Relaxed surfaces of CdBe3Se4 (Pna21)

Miller indices refer to the conventional cell with roughly a = 6.6 Å, b = 30.4 Å, c = 6.2 Å. A slab's termination, or an adsorbate's site, needn't be the most stable one. Unless it was free, the lattice is the bulk crystal's, which may come from another functional.

A (010) slab (24 Be, 8 Cd and 32 Se atoms), relaxed in r2SCAN+rVV10:
64
Lattice="6.2145 0 0 0 6.562 0 0 0 42.9093" pbc="T T F"
Se 2.222 0.156 7.225
Se 5.828 2.743 7.205
Cd 3.338 2.411 7.646
Be 0.244 0.762 7.713
Se 5.306 5.891 8.857
Be 6.207 3.843 9.098
Be 3.053 5.998 9.144
Se 2.22 3.942 9.431
Cd 6.185 0.542 11.031
Se 5.328 3.02 11.001
Se 2.59 0.6 11.071
Be 3.082 2.835 11.165
Be 6.167 3.821 12.905
Se 2.239 3.86 12.987
Be 3.074 6 12.965
Se 5.323 5.859 13.149
Se 5.326 2.585 14.548
Se 2.238 0.574 14.733
Be 3.077 2.713 14.75
Be 6.167 0.544 14.776
Be 3.078 6.098 16.557
Cd 6.188 3.815 16.698
Se 2.593 3.868 16.657
Se 5.318 6.286 16.655
Se 2.205 0.647 18.277
Be 6.191 0.57 18.501
Be 3.083 2.679 18.541
Se 5.306 2.577 18.84
Se 5.676 5.876 20.255
Se 2.208 3.497 20.443
Cd 3.061 5.973 20.417
Be 6.199 3.743 20.515
Be 3.092 2.819 22.395
Cd 6.169 0.589 22.492
Se 5.315 3.065 22.467
Se 2.568 0.686 22.655
Se 2.199 3.985 24.07
Be 6.191 3.883 24.369
Be 3.083 5.992 24.408
Se 5.312 5.915 24.632
Cd 3.081 2.747 26.211
Se 2.211 0.276 26.254
Se 5.7 2.694 26.252
Be 6.185 0.464 26.352
Be 3.059 6.018 28.134
Be 6.184 3.849 28.16
Se 5.345 5.988 28.176
Se 2.219 3.978 28.361
Se 2.216 0.703 29.76
Be 6.181 0.562 29.945
Se 5.346 2.702 29.922
Be 3.059 2.741 30.005
Be 6.189 3.727 31.745
Se 5.697 5.963 31.839
Se 2.22 3.542 31.909
Cd 3.078 6.02 31.878
Se 5.327 2.62 33.478
Be 6.16 0.564 33.766
Be 3.099 2.719 33.812
Se 2.199 0.671 34.052
Be 3.351 5.8 35.197
Cd 0.231 4.151 35.263
Se 2.721 3.82 35.704
Se 5.329 6.406 35.684

A (010) slab (24 Be, 8 Cd and 32 Se atoms), relaxed in r2SCAN+rVV10:
64
Lattice="6.2145 0 0 0 6.562 0 0 0 43.3526" pbc="T T F"
Se 5.307 2.653 6.999
Se 2.228 0.607 7.351
Be 0.143 0.969 7.778
Be 3.335 2.404 7.82
Be 3.063 6.148 9.144
Cd 6.185 3.793 9.185
Se 5.326 6.281 9.227
Se 2.6 3.885 9.301
Se 2.22 0.634 10.929
Be 6.198 0.56 11.112
Be 3.093 2.674 11.188
Se 5.329 2.588 11.408
Se 5.684 5.87 12.864
Se 2.218 3.488 13.075
Be 6.208 3.732 13.11
Cd 3.073 5.961 13.06
Be 3.103 2.808 15.019
Cd 6.177 0.578 15.108
Se 5.326 3.055 15.071
Se 2.575 0.678 15.289
Se 2.209 3.976 16.688
Be 6.201 3.87 16.981
Be 3.094 5.981 17.036
Se 5.324 5.902 17.252
Cd 3.095 2.729 18.816
Se 2.222 0.262 18.882
Se 5.711 2.68 18.867
Be 6.197 0.45 18.976
Be 6.196 3.836 20.777
Be 3.071 6.002 20.759
Se 5.358 5.977 20.806
Se 2.231 3.959 20.96
Se 2.231 0.678 22.392
Se 5.358 2.696 22.547
Be 6.196 0.555 22.575
Be 3.071 2.721 22.593
Be 6.197 3.731 24.377
Se 2.222 3.543 24.471
Cd 3.095 6.01 24.536
Se 5.711 5.961 24.485
Se 5.324 2.621 26.1
Be 3.094 2.7 26.316
Be 6.201 0.589 26.372
Se 2.209 0.695 26.665
Se 2.575 3.959 28.063
Cd 6.177 3.859 28.244
Be 3.103 6.089 28.334
Se 5.326 6.336 28.281
Be 6.208 0.451 30.243
Se 2.218 0.207 30.278
Cd 3.073 2.68 30.293
Se 5.684 2.589 30.489
Se 5.329 5.869 31.944
Be 6.198 3.841 32.241
Be 3.093 5.955 32.165
Se 2.22 3.915 32.424
Se 2.6 0.604 34.051
Se 5.326 3 34.126
Cd 6.185 0.512 34.167
Be 3.063 2.867 34.208
Be 3.335 5.685 35.532
Be 0.143 4.25 35.574
Se 2.228 3.888 36.002
Se 5.307 5.934 36.354

A (100) slab (48 Be, 16 Cd and 64 Se atoms), relaxed in r2SCAN+rVV10:
128
Lattice="6.2145 0 0 0 30.4039 0 0 0 25.6391" pbc="T T F"
Se 5.842 13.931 6.852
Se 5.335 2.602 7.062
Se 5.312 6.834 7.092
Se 5.379 18.418 7.07
Se 5.863 25.658 7.313
Se 5.319 10.34 7.421
Se 5.379 21.992 7.41
Se 5.35 29.393 7.519
Cd 3.427 14.095 7.583
Be 3.414 18.261 7.746
Be 3.408 2.822 7.85
Cd 3.395 25.724 7.78
Be 3.339 21.857 7.889
Be 3.41 6.652 7.967
Be 3.296 10.217 7.991
Se 2.21 20.028 8.048
Be 3.307 29.571 7.961
Se 2.195 1.026 8.098
Cd 6.093 16.181 8.2
Be 6.099 0.935 8.295
Be 6.098 12.236 8.266
Be 6.118 20.104 8.304
Cd 6.104 4.711 8.367
Be 6.022 8.474 8.377
Se 2.528 16.405 8.435
Se 2.17 12.001 8.471
Be 6.128 23.77 8.504
Be 6.122 27.536 8.497
Se 2.555 4.724 8.609
Se 2.208 8.406 8.556
Se 2.214 23.561 8.582
Se 2.184 27.852 8.644
Se 5.28 12.592 10.353
Se 5.652 1.199 10.499
Se 5.308 8.299 10.508
Be 3.059 12.295 10.528
Be 3.08 16.14 10.605
Cd 3.064 19.946 10.602
Se 5.689 19.991 10.559
Se 5.293 27.286 10.586
Cd 3.036 1.019 10.657
Be 3.066 8.476 10.7
Se 5.335 23.724 10.668
Be 3.055 23.758 10.663
Be 3.07 27.489 10.689
Be 3.076 4.851 10.849
Se 5.31 16.209 10.775
Se 5.317 4.776 10.931
Se 2.182 14.204 11.307
Be 6.159 14.279 11.514
Se 2.19 25.629 11.497
Se 2.563 10.431 11.739
Cd 6.155 10.489 11.658
Be 6.165 18.085 11.675
Be 6.158 21.903 11.711
Be 6.156 25.552 11.676
Be 6.159 2.929 11.8
Se 2.219 6.702 11.804
Be 6.141 6.662 11.754
Se 2.181 17.792 11.805
Se 2.2 22.085 11.835
Cd 6.122 29.413 11.843
Se 2.181 3.13 11.923
Se 2.526 29.22 11.971
Se 5.633 14.018 13.669
Se 5.288 18.332 13.716
Se 5.288 2.59 13.834
Se 5.308 6.883 13.804
Cd 3.015 14.211 13.796
Be 3.052 18.131 13.839
Se 5.326 21.904 13.835
Be 3.051 6.701 13.928
Be 3.033 21.864 13.885
Se 5.67 25.633 13.9
Be 3.058 2.883 13.964
Be 3.049 10.35 13.963
Cd 3.047 25.691 13.981
Se 5.297 10.427 14.142
Be 3.052 29.481 14.125
Se 5.289 29.405 14.332
Se 2.21 19.978 14.708
Be 6.183 20.053 14.79
Se 2.203 1.007 14.864
Be 6.177 12.287 14.95
Be 6.173 23.678 14.94
Be 6.188 0.938 15.034
Cd 6.172 4.744 15.037
Se 2.228 8.522 14.971
Be 6.163 8.556 14.977
Cd 6.144 16.22 14.982
Se 2.582 4.789 15.08
Se 2.186 12.084 15.053
Se 2.545 16.401 15.14
Se 2.2 23.501 15.131
Be 6.166 27.497 15.111
Se 2.173 27.793 15.286
Se 5.291 12.65 16.995
Se 5.662 19.926 17.03
Se 5.322 8.359 17.057
Be 3.021 8.568 17.135
Be 3.015 12.334 17.142
Se 5.315 23.608 17.083
Se 5.636 1.203 17.204
Se 5.277 27.203 17.168
Be 3.01 4.902 17.335
Be 2.992 16.137 17.344
Cd 2.997 19.913 17.272
Be 2.915 23.676 17.262
Cd 2.986 0.979 17.439
Be 2.991 27.438 17.373
Se 5.303 16.228 17.541
Se 5.317 4.826 17.591
Be 0.189 25.419 17.648
Be 0.2 14.369 17.679
Be 0.303 21.854 17.672
Be 0.232 6.655 17.75
Be 0.301 18.024 17.789
Be 0.307 3.059 17.893
Cd 0.288 10.522 17.859
Se 2.243 14.191 18.121
Cd 0.32 29.297 18.056
Se 2.272 6.79 18.229
Se 2.212 25.541 18.218
Se 2.756 10.456 18.326
Se 2.204 22.036 18.547
Se 2.272 3.216 18.569
Se 2.228 17.804 18.577
Se 2.735 29.133 18.787

A (110) slab (48 Be, 16 Cd and 64 Se atoms), relaxed in r2SCAN+rVV10 with the first 52 atoms held:
128
Lattice="6.2145 0 0 0 31.104 0 0 0 27.6026" pbc="T T F"
Be 3.082 27.227 11.418
Se 5.369 27.174 11.403
Se 2.589 1.743 11.463
Se 5.35 10.045 11.614
Be 6.211 15.552 11.716
Be 3.099 9.894 11.773
Se 2.226 15.347 11.841
Se 2.233 29.238 11.823
Be 6.207 29.179 12.029
Cd 3.106 23.534 12.222
Se 5.722 23.579 12.162
Se 5.325 5.862 12.504
Be 3.104 6.183 12.542
Se 2.261 11.862 12.515
Be 6.189 11.904 12.479
Be 6.207 25.687 12.89
Se 2.243 25.89 12.972
Be 3.112 19.832 13.098
Cd 6.213 8.208 13.27
Se 2.615 8.274 13.306
Se 5.336 19.959 13.321
Be 3.112 2.448 13.494
Se 5.325 16.313 13.604
Se 5.336 2.424 13.749
Se 2.229 4.498 13.743
Be 6.211 21.989 13.721
Be 3.104 16.037 13.771
Se 2.218 21.713 13.888
Be 0.005 4.474 13.998
Se 2.229 18.067 14.171
Cd 3.106 29.818 14.222
Se 5.722 29.752 14.186
Be 0.005 18.194 14.394
Se 5.35 12.136 14.52
Be 3.099 12.339 14.602
Be 6.211 0.739 14.95
Se 2.218 1.06 14.988
Be 3.082 26.122 15.013
Se 5.369 26.164 14.977
Se 2.615 14.447 15.33
Cd 6.213 14.492 15.27
Be 3.1 8.847 15.463
Se 5.34 8.788 15.669
Se 5.333 22.679 15.651
Be 6.207 28.132 15.719
Be 3.104 22.474 15.776
Se 2.243 27.981 15.878
Se 5.697 5.179 16.029
Be 6.189 10.799 16.074
Se 2.261 10.852 16.089
Cd 3.082 5.045 16.158
Se 2.233 24.458 16.212
Se 5.343 14.788 7.047
Se 2.243 16.583 7.654
Se 5.889 28.283 7.753
Se 5.345 10.661 7.937
Be 3.378 14.792 7.859
Be 0.234 16.154 8.235
Cd 3.418 28.641 8.239
Se 2.218 30.888 8.486
Se 5.416 24.769 8.612
Be 3.448 11.046 8.757
Cd 6.143 12.976 8.758
Be 0.315 29.98 8.888
Se 2.589 13.046 8.985
Se 5.35 7.353 9.089
Se 5.397 21.263 9.093
Be 3.379 24.78 9.13
Se 5.855 3.776 9.335
Be 6.182 26.703 9.314
Se 2.267 26.593 9.424
Be 3.325 7.593 9.597
Be 6.053 9.38 9.584
Se 2.236 9.477 9.707
Se 2.239 23.046 9.714
Be 3.43 21.256 9.812
Be 6.149 23.17 9.933
Cd 3.423 3.746 10.044
Se 5.712 17.005 10.096
Cd 3.075 17.131 10.064
Be 6.119 5.727 10.371
Se 2.197 5.991 10.489
Be 3.066 30.872 10.531
Se 5.345 30.689 10.587
Cd 6.174 19.539 10.839
Se 2.601 19.604 10.925
Be 3.117 13.443 11.18
Cd 6.186 2.035 11.251
Se 5.359 13.561 11.253
Be 6.213 24.583 16.311
Se 5.706 18.424 16.566
Cd 3.063 18.481 16.656
Be 0.007 7.16 16.871
Se 2.234 7.395 16.912
Se 5.331 0.959 16.998
Be 3.068 1.102 17.076
Cd 6.181 20.896 17.43
Se 2.603 21.019 17.395
Be 3.033 14.842 17.564
Be 0.318 16.773 17.681
Se 5.339 14.986 17.778
Se 5.345 28.557 17.786
Se 2.601 3.148 17.943
Cd 6.187 3.306 17.873
Be 2.948 28.641 17.911
Be 0.215 30.446 17.895
Se 5.349 11.457 18.05
Be 3.056 11.272 18.2
Be 0.264 13.258 18.361
Se 2.284 16.753 18.401
Se 2.248 30.673 18.411
Se 5.688 24.983 18.503
Cd 3.024 25.043 18.705
Be 0.337 26.981 18.732
Se 5.333 7.307 18.935
Se 2.298 13.234 18.882
Be 3.064 7.643 19.002
Cd 0.337 9.551 19.319
Be 3.338 21.872 19.255
Se 2.237 27.356 19.55
Be 3.386 4.329 19.6
Be 0.265 23.237 19.629
Se 2.797 9.708 19.781
Se 5.346 21.445 19.838
Be 0.185 5.707 19.934
Se 5.365 3.881 20.291
Se 2.264 6.012 20.327
Se 2.232 23.244 20.435

A (130) slab (48 Be, 16 Cd and 64 Se atoms), relaxed in r2SCAN+rVV10 with the first 43 atoms held:
128
Lattice="6.2145 0 0 0 36.2207 0 0 0 25.1988" pbc="T T F"
Be 3.104 30.982 10.691
Se 5.325 24.452 10.842
Se 2.229 26.293 10.751
Be 0.005 26.49 10.914
Be 3.104 24.252 11.096
Se 5.35 17.885 11.201
Be 3.099 17.8 11.403
Se 2.261 19.903 11.4
Be 6.189 19.93 11.352
Se 5.697 11.332 11.544
Be 6.211 13.488 11.643
Se 2.226 13.721 11.585
Cd 3.082 11.252 11.713
Se 2.218 7.111 12.031
Cd 3.106 4.646 12.145
Se 5.722 4.571 12.135
Be 6.211 6.797 12.109
Be 6.207 0.311 12.362
Se 2.243 0.53 12.367
Se 5.722 34.302 12.428
Cd 3.106 34.281 12.501
Cd 6.19 30.003 12.702
Se 2.589 30.189 12.698
Se 5.697 27.431 12.847
Cd 3.082 27.617 12.843
Cd 6.213 23.339 13.044
Se 2.615 23.317 13.117
Se 5.35 20.869 13.178
Be 3.099 21.088 13.183
Be 3.104 14.601 13.436
Se 2.615 16.828 13.41
Cd 6.213 16.753 13.4
Se 5.325 14.288 13.514
Cd 6.19 10.147 13.832
Be 3.104 7.911 13.902
Se 5.333 7.678 13.96
Se 2.589 10.067 14.001
Se 5.369 1.496 14.146
Be 6.207 3.599 14.142
Be 3.082 1.469 14.193
Se 2.243 3.514 14.344
Be 6.211 33.367 14.449
Be 3.112 31.13 14.631
Se 2.735 26.764 6.995
Se 5.82 23.65 7.133
Se 5.326 17.195 7.533
Cd 0.336 26.079 7.548
Se 2.734 19.834 7.583
Cd 3.413 24.374 7.665
Se 5.312 10.598 7.877
Se 2.708 13.268 7.883
Cd 0.226 19.464 7.914
Se 2.724 6.601 8.239
Be 3.397 17.879 8.18
Se 5.347 4.022 8.333
Cd 0.21 12.869 8.253
Be 3.364 11.279 8.427
Se 2.252 0.058 8.689
Cd 0.229 6.295 8.674
Se 5.372 34.228 8.703
Be 3.375 4.647 8.82
Be 3.058 27.608 9.028
Se 2.282 29.678 9.088
Be 6.213 23.096 9.241
Se 5.348 27.703 9.243
Be 3.292 34.482 9.176
Be 0.174 36.034 9.207
Be 6.14 16.619 9.513
Be 3.104 20.871 9.518
Se 2.242 22.943 9.509
Be 0.222 29.559 9.477
Se 2.22 9.861 9.631
Se 2.259 16.644 9.608
Se 5.356 21.081 9.645
Be 3.106 14.512 9.693
Be 6.173 9.965 9.82
Se 5.351 14.577 9.914
Se 2.234 3.288 10.061
Be 3.112 7.817 10.055
Be 6.183 3.334 10.258
Be 3.054 1.23 10.386
Se 5.341 7.939 10.369
Se 2.242 33.005 10.351
Se 5.364 1.242 10.506
Se 5.348 31.137 10.477
Be 0 33.214 10.484
Se 2.235 33.173 14.713
Se 5.346 31.326 14.805
Be 0.001 26.687 14.924
Se 2.253 20.158 15.038
Be 3.105 24.43 15.068
Se 2.241 26.513 15.093
Se 2.233 13.461 15.176
Be 6.157 20.173 15.158
Se 5.349 24.643 15.198
Be 3.075 18.067 15.287
Be 0.004 13.583 15.49
Se 5.34 18.113 15.484
Se 2.245 6.825 15.631
Be 3.066 11.436 15.724
Be 3.351 34.709 15.721
Se 2.252 0.317 15.93
Se 5.371 4.758 15.935
Be 0 6.89 15.852
Se 5.327 11.539 15.914
Be 0.176 29.797 15.941
Be 6.162 0.434 16.007
Be 3.036 4.786 16.027
Be 3.277 28.165 16.043
Se 5.408 34.582 16.13
Be 3.277 21.594 16.332
Be 0.176 23.154 16.365
Se 2.264 30.015 16.357
Se 5.367 28.003 16.483
Be 0.266 16.754 16.725
Se 5.354 21.354 16.849
Se 2.258 23.399 16.834
Cd 3.336 15.106 16.872
Be 0.258 10.122 17.118
Se 2.238 17.378 17.212
Be 0.304 3.507 17.343
Cd 3.319 8.533 17.293
Se 5.831 14.799 17.306
Cd 3.388 1.972 17.615
Se 5.817 8.132 17.662
Se 2.205 10.803 17.669
Se 5.874 1.549 17.931
Se 2.224 4.207 18.005

A (120) slab (48 Be, 16 Cd and 64 Se atoms), relaxed in r2SCAN+rVV10 with the first 48 atoms held:
128
Lattice="6.2145 0 0 0 33.1155 0 0 0 26.3996" pbc="T T F"
Se 5.722 28.533 11.13
Be 3.1 12.118 11.198
Cd 3.106 28.499 11.198
Se 5.34 12.1 11.411
Se 2.261 14.206 11.424
Be 6.189 14.152 11.419
Be 6.207 30.741 11.436
Se 2.243 30.956 11.478
Cd 3.106 1.937 11.943
Se 5.722 1.865 11.921
Be 3.1 18.374 12.071
Se 2.218 4.387 12.24
Se 5.34 18.541 12.205
Be 6.211 20.571 12.248
Be 6.211 4.065 12.265
Se 2.226 20.395 12.41
Se 5.697 8.629 12.463
Cd 3.082 8.523 12.616
Be 3.112 25.038 12.775
Be 6.211 10.739 12.918
Se 2.226 10.978 12.901
Se 5.336 25.205 12.968
Be 6.211 27.275 12.967
Se 5.35 15.148 13.215
Se 2.218 27.036 13.185
Be 3.099 15.031 13.4
Be 3.082 31.579 13.434
Se 5.369 31.613 13.392
Be 6.207 0.573 13.738
Se 2.261 17.106 13.746
Be 6.189 17.14 13.703
Se 2.243 0.455 13.923
Se 5.325 21.684 13.953
Se 5.333 4.625 14.237
Be 3.104 4.864 14.219
Be 3.104 21.445 14.17
Se 2.229 23.514 14.169
Be 0.005 23.681 14.363
Cd 6.19 7.08 14.522
Se 2.589 6.974 14.675
Se 5.333 28.325 14.728
Se 5.325 11.217 14.897
Be 3.104 11.539 14.872
Be 3.104 28.148 14.89
Se 2.233 30.179 14.933
Be 6.207 30.345 15.066
Se 2.615 13.739 15.217
Cd 6.213 13.667 15.194
Se 5.347 12.51 7.075
Se 5.369 29.074 7.46
Se 2.247 14.513 7.779
Se 5.31 18.951 7.787
Se 2.247 31.093 7.779
Be 3.401 12.705 7.935
Se 2.221 20.835 8.042
Be 3.295 29.246 7.959
Se 5.349 1.959 8.084
Be 0.16 14.074 8.084
Be 0.17 30.764 8.255
Se 2.728 4.518 8.421
Be 3.329 19.093 8.579
Se 5.378 25.675 8.561
Be 3.377 2.494 8.667
Se 5.352 8.538 8.721
Be 0.208 20.53 8.681
Cd 0.231 4.144 8.799
Se 2.222 27.568 8.82
Be 6.141 27.693 9.02
Cd 6.125 10.991 9.086
Se 2.584 11.094 9.234
Be 3.402 9.034 9.338
Be 3.409 25.825 9.266
Se 5.341 15.176 9.633
Be 3.053 31.977 9.64
Se 2.234 0.946 9.661
Be 3.075 15.349 9.667
Se 5.362 31.971 9.767
Be 6.185 0.957 9.865
Cd 6.198 17.647 9.858
Se 2.606 17.566 10.004
Se 2.228 7.508 10.326
Cd 3.056 21.806 10.317
Be 3.121 5.414 10.412
Se 5.697 21.687 10.373
Be 6.182 7.601 10.538
Cd 6.164 24.318 10.608
Se 5.35 5.495 10.74
Se 2.592 24.409 10.681
Se 5.365 1.42 15.696
Se 2.248 3.501 15.737
Se 5.351 17.768 15.676
Be 3.082 17.904 15.703
Be 3.035 1.411 15.791
Be 0.005 3.537 15.969
Se 2.609 20.167 15.951
Cd 6.19 20.245 16.017
Se 2.236 10.122 16.393
Se 5.69 24.295 16.461
Cd 3.046 24.415 16.541
Be 3.07 8.036 16.601
Be 0.009 10.193 16.729
Se 5.331 8.109 16.809
Cd 6.158 26.891 16.812
Se 2.586 27.034 16.766
Be 0.316 0.055 16.937
Be 0.236 16.471 16.996
Se 5.685 31.152 17.115
Be 3.034 14.734 17.271
Cd 3.018 31.234 17.27
Se 2.279 16.805 17.415
Se 5.338 14.704 17.531
Se 2.238 0.56 17.656
Cd 3.319 4.908 17.661
Be 3.336 21.344 17.661
Be 0.262 6.509 17.757
Be 0.219 22.782 17.846
Se 5.819 4.457 17.961
Cd 3.342 11.479 18.324
Se 2.21 7.086 18.411
Se 5.333 21.036 18.355
Be 3.332 28.225 18.427
Be 0.298 13.122 18.464
Se 2.23 22.948 18.538
Be 0.261 29.633 18.534
Se 5.837 11.108 18.711
Se 2.26 13.661 19.046
Se 5.341 27.913 19.071
Se 2.229 29.802 19.318
